Relaxed structures: Cmcm V2B3(010) on Fm-3m TiC(100)

1 cell of V2B3(010) on 1 of TiC(100), with [100] along [011]; the film is strained by +3.1% and +1.3% in the plane and −0.5% along its normal. The learned potential PET-MAD placed the film on the substrate, for up to three pairs of terminations. DFT then relaxed up to 6 Å on each side of the interface, with the rest of the substrate held and the rest of the film rigid, and the same atoms of each slab alone.

The interface (12 B, 6 C, 6 Ti and 8 V atoms), relaxed in r2SCAN+rVV10:
32
Lattice="3.0589 0 0 0 3.0589 0 0 0 43.2" pbc="T T F"
C 3.058 0 7.045
Ti 1.528 1.53 7.146
Ti 3.058 0.002 9.235
C 1.528 1.529 9.218
Ti 1.528 1.532 11.379
C 3.059 3.058 11.371
Ti 3.058 0.001 13.54
C 1.529 1.53 13.531
C 3.058 0.001 15.701
Ti 1.529 1.53 15.679
Ti 3.058 0 17.799
C 1.529 1.53 17.857
V 1.529 1.53 19.812
B 3.059 0 20.398
B 3.059 1.53 21.366
V 1.529 0.001 22.258
B 3.058 1.53 23.088
B 3.058 0 23.937
V 1.529 1.53 24.792
B 3.058 0 25.652
B 3.058 1.529 26.587
V 1.529 0 27.238
V 3.057 1.529 28.883
B 1.528 3.058 29.535
B 1.529 1.529 30.469
V 3.058 0 31.329
B 1.528 1.53 32.192
B 1.528 0.001 33.033
V 3.058 1.53 33.866
B 1.527 0.001 34.761
B 1.526 1.528 35.723
V 3.055 0 36.218

The strained slab of Cmcm V2B3(010) alone (12 B and 8 V atoms), relaxed in r2SCAN+rVV10:
20
Lattice="3.0589 0 0 0 3.0589 0 0 0 30.24" pbc="T T F"
V 1.53 1.529 6.913
B 0 3.058 7.479
B 0.001 1.529 8.394
V 1.53 3.058 9.302
B 0 1.529 10.145
B 0 3.058 10.988
V 1.53 1.529 11.849
B 0 3.058 12.71
B 3.058 1.528 13.644
V 1.53 3.058 14.295
V 3.058 1.528 15.94
B 1.528 3.057 16.592
B 1.53 1.528 17.526
V 0 3.058 18.387
B 1.529 1.529 19.249
B 1.529 0 20.09
V 0 1.529 20.923
B 1.527 0 21.819
B 1.527 1.527 22.78
V 3.056 3.058 23.275
